Relaxed structures: amorphous Al40.5Mg30Si21.5Y8 oxide

A learned potential made each cell by melting and quenching, and set its density. DFT then relaxed only the atoms.

A cell of the glass (Al13Mg10O48Si7Y3), relaxed in r2SCAN:
81
Lattice="10.0083 0 0 0 10.0083 0 0 0 10.0083" pbc="T T T"
O 8.942 0.621 0.049
O 1.907 6.944 0.11
Al 7.479 6.673 0.209
O 7.571 8.378 0.168
Y 9.948 2.696 0.415
O 1.494 4.491 0.351
O 2.347 9.561 0.435
Si 7.512 9.935 0.489
Si 2.999 1.006 0.633
O 5.832 6.036 0.624
O 4.396 3.594 1.122
O 1.903 2.031 1.289
O 8.642 5.972 1.342
O 8.143 3.123 1.59
Mg 0.647 6.196 1.651
O 4.177 0.908 1.766
Y 5.999 2.3 2.001
Mg 2.605 3.801 2.032
O 7.269 0.199 2.089
Al 8.046 4.672 2.395
Al 5.466 6.134 2.404
O 0.684 4.559 2.89
O 6.319 4.647 2.866
O 3.793 5.884 2.86
O 6.241 7.675 2.927
O 1.438 7.334 3.204
Al 7.492 8.922 3.288
Mg 3.234 0.783 3.459
O 9.168 8.56 3.57
O 1.387 0.067 3.713
Si 0.715 8.612 3.98
O 8.518 4.994 4.053
Al 2.714 6.432 4.096
O 5.832 2.178 4.177
O 2.833 2.6 4.311
Si 0.14 4.574 4.482
Mg 5.347 8.047 4.672
Mg 6.054 4.136 4.855
O 2.012 5 4.927
O 6.847 9.503 4.912
O 4.183 9.769 4.884
Mg 1.17 1.535 5.029
O 0.099 3.107 5.208
Al 5.596 0.839 5.264
O 6.227 6.336 5.308
O 3.579 7.346 5.361
Si 2.961 3.747 5.484
O 1.168 8.306 5.543
Al 7.989 5.987 5.608
O 4.372 4.413 5.817
O 9.811 5.539 5.847
Al 2.824 8.969 6.079
O 8.425 7.564 6.313
O 2.204 0.592 6.458
O 7.347 4.469 6.53
Al 7.42 8.93 6.612
O 5.616 1.192 6.941
O 2.274 3.218 6.889
Y 4.78 6.455 7.027
Mg 0.238 7.194 6.967
Mg 0.33 3.994 7.12
O 5.869 8.383 7.268
O 8.284 0.259 7.409
Al 2.33 1.689 7.789
O 3.249 8.455 7.829
O 1.197 5.648 7.96
Mg 7.035 1.764 8.113
Si 7.53 4.47 8.143
Mg 4.927 9.894 8.282
O 0.5 8.673 8.374
Al 9.687 0.192 8.468
O 0.729 1.64 8.508
O 8.769 3.453 8.453
O 7.707 5.982 8.634
O 6.193 3.804 8.832
O 3.701 5.35 8.894
O 3.506 1.362 9.08
Al 2.039 8.445 9.183
Si 2.09 5.552 9.279
O 6.346 0.724 9.685
Al 4.985 4.607 9.887

A cell of the glass (Al14Mg10O48Si7Y2), relaxed in r2SCAN:
81
Lattice="9.9686 0 0 0 9.9686 0 0 0 9.9686" pbc="T T T"
Al 3.241 1.558 0.242
Mg 8.526 7.437 0.194
O 1.417 7.461 0.158
O 2.521 9.942 0.256
Si 0.624 3.232 0.351
Al 5.934 2.022 0.459
O 9.178 2.52 0.659
Al 5.542 8.856 0.662
O 6.187 5.516 0.932
O 4.011 7.871 0.894
Si 2.456 8.469 0.867
O 4.996 0.521 1.135
O 9.672 9.816 1.12
O 2.927 5.246 1.218
O 7.004 8.279 1.441
O 8.815 6.327 1.846
O 3.243 2.28 1.868
O 1.031 3.603 1.896
Y 8.091 4.33 1.858
Mg 4.637 6.142 1.952
O 6.285 2.767 2.119
Al 2.822 3.915 2.411
O 1.975 8.632 2.47
Al 0.305 9.591 2.704
Al 8.028 7.614 2.794
Y 3.433 0.507 3.128
O 4.416 4.395 3.105
O 1.084 1.068 3.387
Al 0.671 2.751 3.449
Si 5.414 3.165 3.459
O 4.432 7.391 3.566
O 9.193 8.613 3.603
O 9.082 3.453 3.795
O 6.961 6.831 3.941
O 2.078 3.626 4.099
Mg 2.591 7.516 4.17
O 4.72 1.913 4.262
O 6.457 3.848 4.526
Si 5.685 7.551 4.597
O 5.982 9.206 4.745
O 7.813 1.344 4.972
O 2.831 9.304 4.981
Al 7.965 3.091 5.085
O 2.279 6.095 5.537
Si 7.019 0.137 5.629
Al 2.364 4.305 5.71
O 5.389 6.857 6.034
Mg 5.84 4.913 6.216
Mg 4.481 1.865 6.277
O 3.989 3.805 6.426
Si 2.377 9.542 6.515
O 7.857 9.042 6.56
O 7.883 3.848 6.692
O 0.772 9.586 6.728
O 1.053 3.804 6.776
O 6.215 0.857 6.94
O 2.878 1.036 7.006
Al 1.91 6.74 7.135
O 0.168 6.925 7.317
O 2.919 8.211 7.332
Al 9.446 8.571 7.294
Mg 1.115 1.961 7.553
Mg 9.423 4.997 7.657
Mg 4.676 7.246 7.855
Mg 7.658 2.438 8.061
O 9.348 1.526 8.243
Al 7.008 9.586 8.239
O 5.449 5.334 8.267
Mg 3.866 4.095 8.409
O 2.732 5.766 8.38
O 8.639 8.942 8.85
O 7.981 5.872 8.948
O 5.747 8.562 8.861
O 4.513 2.451 9.357
Si 6.614 5.125 9.391
O 7.133 0.945 9.519
O 1.798 2.468 9.49
O 6.925 3.511 9.564
O 0.464 4.701 9.604
Al 8.977 0.757 9.819
Al 1.852 5.801 9.927

A cell of the glass (Al13Mg10O48Si7Y3), relaxed in r2SCAN:
81
Lattice="10.0083 0 0 0 10.0083 0 0 0 10.0083" pbc="T T T"
Si 3.409 0.414 0.047
O 3.72 4.441 0.09
Mg 0.534 1.539 0.5
Si 0.536 6.767 0.478
Al 5.97 8.912 0.496
O 4.945 0.359 0.645
Al 8.729 9.255 0.596
O 8.83 2.761 0.77
O 9.946 5.273 0.902
Y 6.602 2.358 0.988
O 6.756 4.904 1.054
O 2.278 0.71 1.232
O 4.728 7.858 1.452
O 7.365 8.398 1.542
Si 3.629 4.114 1.745
O 9.621 0.082 1.858
O 1.171 7.296 1.869
O 4.514 2.752 2.014
O 2.138 3.993 2.301
O 4.379 5.394 2.423
Mg 1.37 9.278 2.541
Al 6.138 5.269 2.601
O 7.358 1.382 2.79
Mg 0.934 5.41 2.799
Mg 3.424 1.289 2.896
Al 4.317 8.119 3.171
Al 7.095 8.236 3.293
O 3.123 9.368 3.391
Al 8.946 0.643 3.524
O 6.795 6.532 3.674
O 6.698 4.093 3.784
O 5.667 9.036 3.866
O 0.687 0.526 4.074
Al 7 2.443 4.192
O 8.305 9.076 4.247
O 0.022 5.853 4.402
O 3.865 7.302 4.75
O 2.937 1.721 4.826
O 8.634 2.045 4.762
O 5.809 1.783 5.248
Al 6.675 5.35 5.246
Si 1.571 0.985 5.367
Mg 3.807 9.293 5.406
O 4.891 4.976 5.466
Mg 6.584 0.005 5.617
Mg 4.307 2.961 5.679
O 2.265 5.621 5.894
Si 0.63 5.765 5.876
Si 3.801 6.119 5.866
Mg 8.579 7.916 5.918
Al 9.171 2.907 6.198
O 2.035 9.672 6.24
O 7.523 4.093 6.268
O 0.736 1.929 6.391
O 6.935 6.807 6.354
O 0.174 4.367 6.589
O 0.21 7.134 6.686
O 5.226 9.203 6.717
O 8.09 9.479 6.95
O 3.475 3.58 7.312
O 4.212 6.714 7.369
Al 5.765 7.709 7.352
Mg 1.597 3.317 7.558
O 8.377 2.203 7.72
Al 7.333 3.624 7.948
Y 1.207 8.662 8.007
Al 8.365 0.525 8.263
O 5.931 3.116 8.849
Al 4.16 3.207 8.831
O 8.383 4.702 8.939
O 3.333 1.691 9.098
O 9.878 0.077 9.171
O 6.038 7.604 9.163
O 0.776 3.265 9.316
O 1.62 6.738 9.298
O 3.028 9.007 9.322
O 7.383 0.134 9.746
Y 3.834 6.761 9.755
Si 9.483 3.976 9.937
Mg 7.537 6.295 9.957
O 9.233 7.601 9.97

A cell of the glass (Al13Mg10O48Si7Y3), relaxed in r2SCAN:
81
Lattice="10.0083 0 0 0 10.0083 0 0 0 10.0083" pbc="T T T"
O 4.134 3.183 0.142
Y 8.735 8.905 0.336
O 0.574 0.342 0.568
Si 6.743 5.933 0.601
Y 7.07 2.357 0.733
O 3.409 0.811 0.769
Al 1.221 5.034 0.789
O 1.443 3.285 0.923
O 7.305 4.559 1.244
Al 0.506 1.907 1.46
Al 5.652 8.648 1.492
O 8.922 2.496 1.847
O 6.413 7.015 1.843
O 7.049 9.693 1.834
Mg 3.242 2.674 1.918
O 0.314 5.664 2.168
Y 2.147 9.442 2.244
Mg 8.807 4.417 2.434
O 9.218 8.379 2.372
O 5.234 2.51 2.615
O 4.325 8.995 2.622
O 1.546 1.397 2.869
O 4.967 5.566 3.246
O 2.64 3.991 3.327
Al 9.814 7.018 3.323
Al 8.019 9.168 3.468
O 1.501 7.682 3.62
O 8.26 5.86 3.747
Al 6.445 6.425 3.734
O 8.346 0.722 4.116
Si 3.817 4.802 4.051
Si 5.449 2.479 4.206
O 6.428 8.339 4.238
Al 4.877 9.351 4.273
Mg 1.327 2.698 4.368
O 6.973 2.983 4.657
O 5.212 0.983 4.789
O 9.047 8.208 4.87
O 4.603 3.672 5.004
Si 8.175 1.934 5.101
O 9.396 3.026 5.085
Al 2.426 7.432 5.095
O 3.27 5.88 5.165
O 3.431 8.912 5.207
Mg 8.066 4.814 5.508
O 6.42 6.014 5.598
O 2.341 2.112 5.849
Mg 7.11 7.806 6.165
Al 9.919 8.487 6.427
Mg 2.635 0.282 6.517
Mg 4.709 5.412 6.537
O 1.342 7.41 6.483
O 7.735 1.355 6.608
O 0.579 0.007 7.145
Al 2.364 2.971 7.344
O 8.883 5.192 7.321
O 5.84 9.089 7.334
O 8.591 7.902 7.437
O 3.483 4.29 7.733
O 0.634 3.116 7.798
O 4.304 6.892 7.755
Al 6.674 0.574 7.906
Mg 9.314 1.437 7.889
O 3.163 9.014 8.223
O 2.845 1.573 8.347
Mg 2.239 7.027 8.324
Si 4.674 8.36 8.318
Si 9.464 4.074 8.377
Al 9.197 6.65 8.555
O 5.481 1.4 8.94
O 8.373 3.047 8.929
Mg 1.492 9.722 8.948
O 7.957 0.484 9.093
O 0.513 7.825 9.199
Al 3.971 4.799 9.394
O 0.042 5.188 9.419
Si 3.967 1.668 9.527
O 5.529 5.504 9.666
O 7.893 6.788 9.785
O 5.231 8.5 9.823
O 2.616 5.762 9.98

A cell of the glass (Al14Mg10O48Si7Y2), relaxed in r2SCAN:
81
Lattice="9.9686 0 0 0 9.9686 0 0 0 9.9686" pbc="T T T"
O 1.505 5.665 0.002
Mg 9.949 1.664 0.086
O 7.579 9.039 0.172
O 2.47 3.064 0.712
O 0.154 7.795 0.774
O 1.093 0.205 0.857
O 2.68 7.963 0.932
O 4.053 0.193 0.965
O 6.256 3.449 1.021
Si 1.444 6.821 1.107
O 6.562 6.872 1.464
Al 7.142 8.503 1.749
Al 9.839 9.334 1.937
Al 2.461 9.649 1.987
Y 5.399 5.197 2.084
O 9.1 1.111 2.246
Mg 7.08 1.851 2.229
Al 2.383 2.949 2.431
Al 4.72 0.599 2.617
O 1.462 6.288 2.648
O 6.412 9.84 2.666
O 8.562 8.408 2.821
O 3.435 4.359 2.93
O 2.808 1.288 2.995
O 5.306 2.154 3.109
O 0.769 3.047 3.153
O 3.924 9.043 3.191
O 1.159 9.118 3.194
Si 9.505 2.079 3.529
O 8.093 2.886 3.722
Mg 0.259 7.451 3.944
Al 2.534 5.541 4.095
O 6.227 4.827 4.425
O 3.926 6.701 4.41
Mg 7.429 8.935 4.426
Mg 4.612 3.348 4.482
Mg 1.731 0.526 4.599
Si 4.133 8.327 4.622
O 9.772 1.151 4.84
O 5.693 8.273 5.119
Al 7.342 3.605 5.161
O 1.397 6.421 5.157
O 3.018 4.17 5.342
O 8.84 7.905 5.367
Mg 5.568 6.27 5.619
O 3.105 9.191 5.594
O 5.962 2.68 5.846
O 2.022 1.618 6.391
O 8.549 3.42 6.456
Al 2.24 3.418 6.694
Mg 9.381 1.565 6.769
Al 1.597 6.345 6.875
Si 9.017 7.556 6.921
Al 3.1 0.31 7.037
Si 5.966 1.794 7.195
O 0.975 4.691 7.166
O 4.7 0.862 7.274
O 7.352 0.97 7.304
O 8.614 6.056 7.396
O 5.709 5.985 7.543
O 0.587 7.715 7.467
O 3.124 6.457 7.665
Al 9.218 4.392 7.808
O 7.958 8.413 7.793
O 2.985 3.505 8.245
O 9.679 0.449 8.432
O 5.876 2.78 8.54
Si 4.441 6.275 8.532
O 2.705 9.444 8.496
Al 7.981 0.044 8.726
O 0.16 3.268 8.984
O 7.861 4.483 9.144
Y 7.161 6.8 9.144
Mg 0.896 8.981 9.089
O 4.945 7.743 9.159
Al 1.701 4.029 9.384
Si 7.085 3.161 9.618
Mg 4.24 3.262 9.657
O 4.565 5.275 9.834
Al 3.769 8.881 9.756
O 7.861 1.766 9.9

A cell of the glass (Al13Mg9O47Si7Y3), relaxed in r2SCAN:
79
Lattice="9.9352 0 0 0 9.9352 0 0 0 9.9352" pbc="T T T"
O 1.926 3.256 0.174
Al 7.943 1.518 0.368
O 6.341 2.281 0.467
O 5.608 7.003 0.45
Al 4.35 8.239 0.602
Al 5.059 5.376 0.844
O 8.602 9.866 0.813
Si 1.985 1.761 0.851
Al 1.921 4.907 0.861
O 2.69 8.18 1.086
O 3.516 1.595 1.327
O 3.489 5.198 1.641
O 5.181 9.472 1.589
O 8.353 2.453 1.838
O 6.434 4.704 1.817
Y 8.538 5.899 1.935
O 0.225 8.151 2.019
O 1.041 1.457 2.092
O 0.636 5.083 2.055
Si 8.801 8.999 2.177
Si 4.426 0.772 2.346
Al 6.644 2.984 2.267
O 7.666 7.899 2.52
Al 9.555 1.806 2.948
O 5.467 1.831 2.974
Mg 5.818 8.292 3.179
Y 2.249 7.935 3.296
O 8.904 0.181 3.427
O 4.301 7.196 3.413
O 3.547 0.036 3.512
Mg 3.837 5.396 3.821
Mg 1.151 4.556 3.868
O 7.165 3.111 4.113
O 2.897 3.654 4.148
O 9.796 3.023 4.176
O 8.593 5.368 4.181
O 6.374 9.552 4.504
Si 8.468 3.828 4.73
O 1.959 6.165 4.699
Mg 6.125 1.571 4.9
Al 8.035 9.53 4.95
Al 3.275 0.164 5.241
O 1.664 9.37 5.23
O 9.008 8.184 5.532
O 4.033 1.742 5.617
Si 3.501 3.322 5.608
O 4.744 4.371 5.808
O 7.952 0.949 6.07
Mg 8.358 6.318 6.062
O 8.616 3.976 6.31
Al 0.598 8.58 6.437
O 4.132 9.085 6.417
Mg 2.011 5.735 6.703
O 2.392 3.628 6.788
O 0.041 6.211 7.226
O 3.954 6.383 7.239
O 6.787 6.267 7.325
Al 5.408 5.143 7.373
O 1.958 7.932 7.496
Si 3.587 7.933 7.454
Al 8.305 0.356 7.684
O 6.426 3.488 7.727
O 9.798 9.398 7.811
Mg 5.137 0.147 7.929
Al 8.148 3.453 7.897
Mg 2.454 2.392 8.322
O 6.923 9.444 8.334
O 4.291 1.791 8.421
O 8.487 1.855 8.659
Si 9.742 5.86 8.799
O 4.191 8.593 8.814
Mg 6.983 7.523 8.869
Al 5.402 2.928 9.052
O 8.962 4.475 9.062
O 4.826 4.607 9.185
O 1.319 5.914 9.443
O 1.68 0.824 9.501
O 8.87 6.994 9.634
Y 0.938 8.64 9.738
